Relaxed structures from a DFT study of the aqueous equilibrium [Ce(OH)(H2O)7]³⁺ ⇌ [CeO(H2O)6]²⁺ + H2O + H⁺

They can include metastable forms and fragments. Learned potentials proposed many of the starting structures.

A dissolved species (1 Ce, 15 H and 8 O atoms, charge +3, singlet), relaxed in B3LYP-D4 in a continuum of water:
24
pbc="F F F"
Ce -0.306 -0.086 -0.156
O 0.144 2.214 -0.915
O -1.565 1.568 1.23
O 1.027 0.159 1.923
O -2.223 -0.294 -0.824
O 2.148 0.021 -0.718
O -1.245 -1.487 1.661
O 0.363 -2.41 -0.62
O 0.003 -0.261 -2.613
H 0.821 0.108 -2.984
H 2.667 -0.734 -0.392
H -1.945 -2.105 1.391
H 0.192 2.919 -0.248
H 1.827 0.709 1.887
H -1.033 2.031 1.899
H 0.931 -2.571 -1.392
H -2.957 0.346 -0.805
H -2.313 1.179 1.714
H -0.724 0.074 -3.163
H -0.622 -2.004 2.198
H 2.616 0.816 -0.412
H 0.567 0.393 2.746
H 0.73 -2.938 0.108
H 0.898 2.353 -1.513

A dissolved species (1 Ce, 17 H and 9 O atoms, charge +3, singlet), relaxed in B3LYP-D4 in a continuum of water:
27
pbc="F F F"
Ce 0.061 0.21 0.257
O 0.202 -2.225 -0.442
O 0.372 1.382 1.916
O -2.225 -0.815 -0.233
O -0.657 -1.215 2.237
O 2.057 -0.806 1.441
O -1.845 1.839 0.252
O 0.999 2.361 -0.682
O -0.664 0.405 -2.168
O 2.074 -0.095 -1.21
H 1.057 -2.655 -0.278
H -0.001 -2.39 -1.378
H 1.132 1.331 2.521
H -2.941 -0.47 0.325
H -2.265 -1.781 -0.141
H -1.301 -1.917 2.046
H -1.039 -0.695 2.962
H 2.673 -1.287 0.865
H 1.8 -1.427 2.143
H -1.586 2.733 0.529
H -2.305 1.95 -0.597
H 0.863 3.13 -0.105
H 0.643 2.617 -1.549
H -0.023 0.102 -2.832
H -1.473 -0.113 -2.317
H 2.335 0.679 -1.736
H 2.054 -0.848 -1.824

A dissolved species (1 Ce, 13 H and 7 O atoms, charge +3, singlet), relaxed in B3LYP-D4 in a continuum of water:
21
pbc="F F F"
Ce -0.304 0.126 0.079
O 0.086 -1.188 2.12
O -2.074 0.532 0.983
O -0.34 -2.244 -0.513
O 0.908 1.614 1.608
O 1.939 -0.242 -0.798
O -0.209 2.336 -0.992
O -1.728 -0.074 -1.914
H -0.769 2.429 -1.781
H -0.192 -0.782 2.958
H 2.647 0.314 -0.429
H 1.537 1.188 2.215
H -2.835 -0.079 1.005
H -2.568 -0.553 -1.813
H -0.296 -2.492 -1.451
H 1.367 2.389 1.24
H -1.324 -0.404 -2.735
H 0.235 -2.865 -0.035
H 2.268 -1.159 -0.775
H 0.665 2.683 -1.238
H 0.985 -1.528 2.268

A dissolved species (1 Ce, 19 H and 10 O atoms, charge +3, singlet), relaxed in B3LYP-D4 in a continuum of water:
30
pbc="F F F"
Ce -0.106 -0.047 0.266
O 2.347 0.505 0.763
O 0.896 1.836 -1.158
O -1.226 0.22 -2.013
O -0.639 -0.568 2.182
O -1.739 1.898 0.265
O -2.685 -0.615 0.383
O 1.528 -0.874 -1.543
O -0.857 -2.362 -0.543
O 0.369 2.046 1.851
O 1.289 -2.184 1.004
H 2.565 0.42 1.706
H 2.965 -0.083 0.299
H 0.261 2.517 -1.433
H 1.594 2.303 -0.671
H -1.989 -0.363 -2.152
H -0.63 0.054 -2.761
H -1.572 -0.748 2.395
H -1.284 2.617 0.735
H -1.968 2.239 -0.615
H -2.88 -1.436 -0.096
H -3.272 0.062 0.012
H 1.253 -1.655 -2.05
H 1.689 -0.174 -2.198
H -0.14 -2.95 -0.245
H -0.915 -2.465 -1.506
H 1.208 2.512 1.703
H 0.375 1.789 2.787
H 1.366 -2.239 1.969
H 2.195 -2.254 0.664

A dissolved species with 12 outer waters (1 Ce, 39 H and 20 O atoms, charge +3, singlet), relaxed in B3LYP-D4 in a continuum of water:
60
pbc="F F F"
Ce -0.783 -0.303 -0.928
O -0.784 1.987 -1.767
O -2.074 1.027 0.633
O 0.55 -0.284 1.277
O -2.577 -0.476 -1.947
O 1.639 0.386 -1.298
O -1.88 -1.898 0.618
O -0.08 -2.599 -1.336
O -0.142 -0.632 -3.382
H 0.6 -1.271 -3.466
H 2.303 -0.344 -1.202
H -2.385 -1.691 1.44
H -0.513 2.68 -1.102
H 1.065 0.563 1.267
H -1.869 0.892 1.593
H 0.661 -2.747 -1.978
H -2.62 -0.549 -2.916
H -2.37 1.964 0.535
H 0.225 0.21 -3.729
H -1.339 -2.68 0.85
H 1.867 1.054 -0.607
H -0.069 -0.189 2.043
H 0.043 -3.203 -0.569
H -0.167 2.096 -2.527
O -2.949 -1.811 3.136
H -3.873 -1.928 3.402
H -2.466 -2.645 3.378
O 1.895 -2.529 -3.131
H 2.6 -2.31 -2.475
H 2.209 -3.285 -3.648
O 0.022 -3.958 1.082
H 0.17 -4.902 0.919
H 0.909 -3.561 1.285
O 2.232 -2.432 1.367
H 2.781 -2.455 2.166
H 1.673 -1.618 1.441
O 1.172 1.766 -3.655
H 1.737 1.397 -2.944
H 1.74 2.286 -4.242
O 1.791 2.075 0.834
H 1.125 2.788 0.663
H 2.549 2.49 1.272
O 0.586 6.243 -0.982
H 1.309 6.684 -0.509
H 0.9 6.173 -1.898
O 3.372 -1.691 -1.014
H 4.32 -1.501 -0.941
H 3.088 -2.043 -0.133
O -1.338 0.312 3.13
H -1.224 0.848 3.929
H -1.977 -0.414 3.342
O -0.129 3.821 0.079
H -1.04 3.924 0.43
H 0.134 4.699 -0.292
O -2.836 3.649 0.637
H -3.317 3.881 1.447
H -3.382 3.987 -0.091
O -1.421 -4.007 3.532
H -0.868 -4.004 2.719
H -0.793 -3.923 4.265

A dissolved species with 12 outer waters (1 Ce, 39 H and 20 O atoms, charge +3, singlet), relaxed in B3LYP-D4 in a continuum of water:
60
pbc="F F F"
Ce -0.601 0.163 -1.429
O 0.112 2.526 -1.614
O -2.342 1.701 -0.469
O -0.205 0.145 1.037
O -1.999 0.214 -2.962
O 1.852 0.189 -0.919
O -2.327 -1.314 -0.458
O 0.131 -2.084 -1.869
O 0.728 0.315 -3.537
H 1.672 0.392 -3.327
H 2.263 -0.533 -0.369
H -2.879 -0.925 0.261
H -0.1 3.032 -0.792
H 0.529 0.761 1.288
H -1.907 2.375 0.098
H 1.088 -2.308 -2.044
H -2.957 0.209 -2.794
H -2.981 1.235 0.12
H 0.479 1.153 -4.013
H -1.966 -2.179 -0.134
H 2.152 1.028 -0.537
H -0.951 0.455 1.605
H -0.2 -2.75 -1.209
H 1.076 2.687 -1.803
O 2.687 3.024 -2.211
H 3.144 3.577 -1.558
H 3.226 2.218 -2.27
O -0.937 -3.536 0.114
H -1.198 -4.485 0.182
H -0.367 -3.313 0.885
O 0.708 -2.312 1.931
H 0.707 -2.396 2.896
H 0.327 -1.424 1.73
O -3.733 0.16 1.334
H -4.669 0.167 1.586
H -3.223 0.517 2.094
O 2.934 -1.861 0.447
H 2.225 -2.113 1.091
H 3.736 -1.698 0.966
O -1.859 1.428 2.863
H -1.723 2.282 2.415
H -1.167 1.398 3.56
O 0.378 1.431 4.538
H 0.414 2.057 5.28
H 0.664 0.581 4.911
O -1.731 -6.157 0.169
H -1.011 -6.8 0.27
H -2.349 -6.371 0.887
O -0.644 3.463 0.854
H 0.134 3.1 1.345
H -0.696 4.406 1.069
O 1.385 2.072 2.056
H 2.334 2.257 1.99
H 1.192 1.902 3.007
O -0.194 2.669 -4.478
H -0.282 2.959 -3.55
H 0.44 3.286 -4.875
O 2.709 -2.728 -2.155
H 2.833 -3.68 -2.292
H 2.939 -2.566 -1.211

A dissolved species with 12 outer waters (1 Ce, 39 H and 20 O atoms, charge +3, singlet), relaxed in B3LYP-D4 in a continuum of water:
60
pbc="F F F"
Ce -0.952 -1.309 -0.893
O -1.046 1.095 -1.48
O -2.839 -0.236 0.373
O 0.037 -0.301 1.217
O -2.722 -2.076 -1.659
O 1.5 -0.775 -1.206
O -1.362 -2.921 0.899
O 0.152 -3.439 -1.483
O -0.591 -1.26 -3.321
H 0.306 -1.496 -3.639
H 2.022 -1 -0.396
H -1.857 -2.584 1.685
H -1.381 1.649 -0.733
H 0.428 0.6 1.103
H -2.58 0.662 0.685
H 0.832 -3.304 -2.183
H -3.574 -1.977 -1.203
H -3.052 -0.756 1.183
H -0.914 -0.452 -3.797
H -0.533 -3.366 1.196
H 1.647 0.178 -1.431
H -0.559 -0.188 1.992
H 0.623 -3.801 -0.691
H -0.138 1.44 -1.7
O 2.441 -1.667 1.177
H 1.67 -1.177 1.532
H 3.227 -1.409 1.716
O -1.768 1.001 -4.195
H -1.27 1.656 -4.708
H -1.689 1.293 -3.263
O 1.127 -4.018 0.983
H 1.514 -4.811 1.384
H 1.754 -3.269 1.148
O 1.906 -2.409 -3.351
H 2.731 -2.618 -3.812
H 2.123 -1.773 -2.634
O 2.468 3.721 -0.421
H 3.424 3.734 -0.256
H 2.224 4.644 -0.597
O -3.246 4.635 0.741
H -3.195 5.199 1.529
H -2.952 5.207 0.014
O -2.932 -1.682 2.713
H -3.67 -2.002 3.254
H -2.533 -0.914 3.183
O 4.699 -1.053 2.608
H 5.025 -0.148 2.478
H 4.594 -1.138 3.569
O 0.862 2.298 1.323
H 1.16 2.476 2.228
H 1.454 2.827 0.739
O -1.588 0.589 3.306
H -1.852 1.343 2.743
H -1.177 0.972 4.095
O 1.486 1.781 -2.06
H 1.722 1.916 -2.991
H 1.892 2.526 -1.554
O -1.853 2.279 0.9
H -0.905 2.46 1.1
H -2.319 3.149 0.862

A dissolved species with 12 outer waters (1 Ce, 39 H and 20 O atoms, charge +3, singlet), relaxed in B3LYP-D4 in a continuum of water:
60
pbc="F F F"
Ce -1.63 0.047 -0.094
O -1.614 2.186 -1.246
O -2.362 1.838 1.483
O 0.15 0.25 1.708
O -3.671 -0.193 -0.408
O 0.54 0.159 -1.111
O -2.5 -1.074 1.98
O -1.057 -2.364 -0.249
O -1.838 -0.571 -2.559
H -1.227 -1.314 -2.759
H 1.165 -0.615 -1.151
H -2.872 -1.966 1.751
H -1.199 2.92 -0.73
H 0.765 0.998 1.488
H -1.848 2.665 1.315
H -0.738 -2.627 -1.15
H -4.312 -0.076 0.314
H -2.127 1.585 2.408
H -1.499 0.18 -3.097
H -1.878 -1.225 2.709
H 1.067 0.982 -1.283
H -0.26 0.501 2.575
H -0.292 -2.519 0.365
H -1.235 2.174 -2.158
O 2.132 -1.988 -1.208
H 3.087 -1.778 -1.326
H 2.004 -2.253 -0.271
O 4.417 1.371 -2.556
H 4.435 1.35 -3.525
H 4.562 0.438 -2.276
O -1.258 1.078 3.88
H -1.607 0.347 4.451
H -0.909 1.754 4.48
O -3.306 -3.445 0.973
H -3.134 -4.25 1.485
H -2.51 -3.319 0.411
O 1.634 2.462 1.132
H 1.968 2.448 0.201
H 2.378 2.736 1.69
O -0.03 -2.7 -2.717
H 0.879 -2.555 -2.362
H -0.02 -3.551 -3.182
O -0.675 3.824 0.675
H -0.663 4.787 0.777
H 0.221 3.49 0.93
O 2.108 2.291 -1.524
H 2.958 1.983 -1.943
H 1.784 3.027 -2.065
O 1.118 -2.316 1.359
H 1.264 -2.834 2.165
H 0.889 -1.401 1.648
O 4.762 -1.249 -1.651
H 5.321 -1.262 -0.857
H 5.22 -1.826 -2.285
O -0.769 1.706 -3.771
H -1.164 2.155 -4.535
H 0.185 1.683 -3.944
O -2.229 -1.007 5.335
H -2.991 -1.405 4.884
H -1.591 -1.733 5.424

A dissolved species with 12 outer waters (1 Ce, 41 H and 21 O atoms, charge +3, singlet), relaxed in B3LYP-D4 in a continuum of water:
63
pbc="F F F"
Ce 0.79 0.625 1.24
O 0.602 -1.778 0.634
O 1.594 1.91 2.685
O -1.803 -0.02 0.87
O -0.257 -0.176 3.33
O 2.622 -0.741 2.408
O -0.933 2.421 1.344
O 1.871 2.701 0.098
O 0.068 0.763 -1.073
O 2.687 -0.092 -0.256
H 0.681 -2.438 1.364
H -0.138 -2.112 0.066
H 2.13 2.653 2.358
H -2.222 -0.569 1.576
H -1.943 -0.5 0.041
H 0.33 -0.734 3.894
H -1.108 -0.673 3.286
H 2.995 -1.424 1.829
H 2.322 -1.217 3.22
H -0.783 3.205 0.755
H -1.725 1.962 1.013
H 1.178 3.371 -0.105
H 2.278 2.481 -0.768
H 0.331 0.083 -1.743
H -0.854 1.049 -1.299
H 2.901 0.487 -1.032
H 2.454 -0.963 -0.615
O -1.801 4.051 -2.63
H -1.329 4.092 -3.478
H -2.532 4.684 -2.719
O 1.969 0.974 -4.549
H 1.373 1.617 -4.966
H 2.586 0.71 -5.251
O -0.27 4.391 -0.358
H -0.79 4.34 -1.196
H -0.276 5.322 -0.089
O 0.644 -0.943 -3.079
H 1.143 -0.353 -3.692
H 1.208 -1.716 -2.925
O 0.489 -3.744 2.574
H -0.455 -3.93 2.349
H 0.974 -4.56 2.379
O -2.435 1.5 -1.781
H -2.309 2.41 -2.139
H -2.991 1.602 -0.993
O 1.387 -2.014 4.45
H 1.043 -2.791 3.947
H 1.636 -2.319 5.335
O -2.101 -3.856 1.69
H -2.686 -4.628 1.672
H -1.991 -3.566 0.752
O -1.415 -2.921 -0.806
H -1.052 -3.654 -1.326
H -1.792 -2.291 -1.476
O -2.135 -1.166 -2.757
H -1.195 -1.095 -3.029
H -2.359 -0.262 -2.456
O -2.585 -1.531 2.967
H -3.432 -1.455 3.432
H -2.529 -2.448 2.598
O 3.14 1.737 -2.172
H 2.746 1.526 -3.053
H 4.052 2.014 -2.343

A dissolved species with 12 outer waters (1 Ce, 41 H and 21 O atoms, charge +3, singlet), relaxed in B3LYP-D4 in a continuum of water:
63
pbc="F F F"
Ce 0.923 0.472 0.617
O 1.537 -1.843 -0.016
O 0.799 1.701 2.291
O -1.249 -0.748 0.097
O 0.254 -0.984 2.546
O 2.885 -0.212 2.123
O -0.995 2.133 0.187
O 1.868 2.655 -0.154
O 0.544 0.245 -1.919
O 3.214 0.294 -0.549
H 1.845 -2.443 0.7
H 1.104 -2.374 -0.73
H 1.24 1.471 3.125
H -2.002 -0.279 0.542
H -1.228 -1.647 0.513
H -0.113 -1.847 2.246
H -0.49 -0.552 3.046
H 3.719 -0.028 1.663
H 2.872 -1.188 2.26
H -0.717 3.016 0.523
H -1.165 2.261 -0.778
H 1.411 3.379 0.328
H 1.773 2.906 -1.104
H 1.352 0.468 -2.451
H 0.307 -0.665 -2.156
H 3.215 0.676 -1.458
H 3.278 -0.667 -0.682
O 0.149 4.503 1.016
H -0.043 5.344 0.572
H 0.178 4.711 1.964
O 2.646 -2.985 2.199
H 2.092 -3.374 2.894
H 3.428 -3.555 2.142
O 1.404 3.482 -2.746
H 1.504 4.42 -2.968
H 0.446 3.27 -2.82
O -5.682 1.152 0.737
H -5.963 2.081 0.741
H -5.902 0.836 -0.154
O -1.092 2.332 -2.529
H -1.862 2.255 -3.113
H -0.65 1.452 -2.522
O 2.778 1.192 -3.093
H 2.424 2.108 -3.183
H 3.16 0.941 -3.947
O -1.074 -3.108 1.45
H -0.69 -3.892 0.974
H -1.873 -3.423 1.897
O 0.074 -5.093 0.019
H 0.171 -4.562 -0.807
H -0.515 -5.827 -0.217
O -1.843 0.198 3.787
H -2.392 0.422 2.995
H -2.383 -0.415 4.307
O -3.038 0.798 1.405
H -2.495 1.516 1.012
H -3.975 0.956 1.142
O 0.339 -3.255 -1.995
H -0.519 -2.821 -2.241
H 0.831 -3.382 -2.82
O -1.986 -1.883 -2.328
H -2.008 -1.249 -3.06
H -1.822 -1.343 -1.521

A dissolved species with 12 outer waters (1 Ce, 41 H and 21 O atoms, charge +3, singlet), relaxed in B3LYP-D4 in a continuum of water:
63
pbc="F F F"
Ce 0.498 -0.483 0.212
O -0.173 -2.449 -1.179
O 1.239 0.215 2.03
O -2.094 -0.576 -0.491
O -0.958 -1.734 1.757
O 1.766 -2.422 1.136
O -0.743 1.655 0.604
O 2.17 1.39 -0.398
O 0.234 0.487 -2.109
O 2.515 -1.168 -1.207
H 0.495 -3.173 -1.202
H -0.5 -2.315 -2.103
H 1.804 1.023 2.139
H -2.671 -0.435 0.3
H -2.196 -1.522 -0.69
H -0.558 -2.203 2.527
H -1.834 -1.362 2.014
H 1.842 -3.187 0.522
H 1.454 -2.771 2.003
H -0.176 2.404 0.911
H -1.204 2.019 -0.195
H 2.597 1.804 0.382
H 1.737 2.132 -0.883
H 0.758 -0.006 -2.781
H -0.662 0.548 -2.486
H 2.972 -0.308 -1.235
H 2.258 -1.346 -2.141
O 1.325 -0.632 4.651
H 1.255 -0.278 3.731
H 0.62 -0.188 5.146
O -2.478 0.437 -2.967
H -2.664 0.076 -2.068
H -3.33 0.545 -3.417
O -1.124 -1.98 -3.709
H -1.674 -2.646 -4.149
H -1.684 -1.179 -3.613
O 0.894 3.612 -1.488
H 1.232 4.153 -2.217
H -0.042 3.4 -1.709
O 2.749 2.466 2.064
H 2.1 3.199 1.945
H 3.442 2.775 2.665
O -3.352 -0.472 1.92
H -3.243 0.425 2.327
H -4.238 -0.791 2.148
O -1.776 2.849 -1.627
H -2.483 3.503 -1.526
H -2.128 2.155 -2.225
O 0.678 3.943 1.206
H 0.168 4.702 1.526
H 0.813 4.083 0.239
O 1.527 -1.289 -3.778
H 0.639 -1.655 -3.991
H 1.95 -1.064 -4.62
O 1.78 -4.334 -0.857
H 1.547 -5.265 -0.707
H 2.554 -4.35 -1.441
O -2.552 1.955 2.742
H -3.131 2.71 2.551
H -1.921 1.921 1.988
O 0.61 -2.988 3.561
H 0.88 -2.242 4.156
H 0.483 -3.773 4.113

A dissolved species with 12 outer waters (1 Ce, 41 H and 21 O atoms, charge +3, singlet), relaxed in B3LYP-D4 in a continuum of water:
63
pbc="F F F"
Ce 0.436 0.686 0.474
O 0.651 -1.719 -0.228
O 1.205 2.116 1.728
O -1.76 -0.639 0.949
O 0.521 -0.383 2.745
O 2.78 -0.103 1.066
O -1.536 2.126 0.87
O 0.881 2.96 -0.882
O -0.969 0.648 -1.709
O 2.031 0.654 -1.484
H 1.6 -1.981 -0.393
H 0.136 -2.048 -1.007
H 0.647 2.723 2.278
H -2.352 -0.182 1.594
H -1.537 -1.5 1.368
H 0.199 -1.31 2.73
H -0.065 0.107 3.377
H 3.091 -0.852 0.499
H 2.756 -0.443 1.975
H -1.415 2.828 1.545
H -2.025 2.503 0.102
H 1.247 3.562 -0.217
H 0.291 3.519 -1.455
H -0.407 0.395 -2.468
H -1.688 -0.032 -1.692
H 1.952 1.598 -1.718
H 1.684 0.153 -2.257
O -2.637 2.827 -1.534
H -3.561 2.672 -1.783
H -2.133 2.033 -1.826
O -0.699 3.462 3.111
H -0.699 4.292 3.61
H -0.904 2.734 3.747
O -1.179 1.07 4.318
H -2.053 0.838 3.92
H -1.254 0.88 5.266
O 3.244 -2.206 -0.578
H 3.611 -3.069 -0.271
H 3.391 -2.153 -1.556
O -0.476 -2.842 1.99
H 0.041 -2.757 1.158
H -0.582 -3.787 2.173
O -0.724 4.581 -2.344
H -1.554 4.073 -2.186
H -0.577 4.542 -3.301
O 4.264 -4.605 0.298
H 3.58 -5.23 0.586
H 4.849 -4.513 1.067
O -3.417 0.472 2.856
H -4.086 -0.136 3.212
H -3.909 1.264 2.588
O -0.739 -2.623 -2.395
H -0.799 -3.576 -2.558
H -1.645 -2.311 -2.169
O -2.879 -1.269 -1.427
H -2.699 -1.124 -0.466
H -3.821 -1.097 -1.573
O 3.365 -2.036 -3.304
H 4.05 -1.448 -3.655
H 2.516 -1.572 -3.48
O 0.851 -0.752 -3.537
H 0.658 -0.526 -4.459
H 0.249 -1.498 -3.29
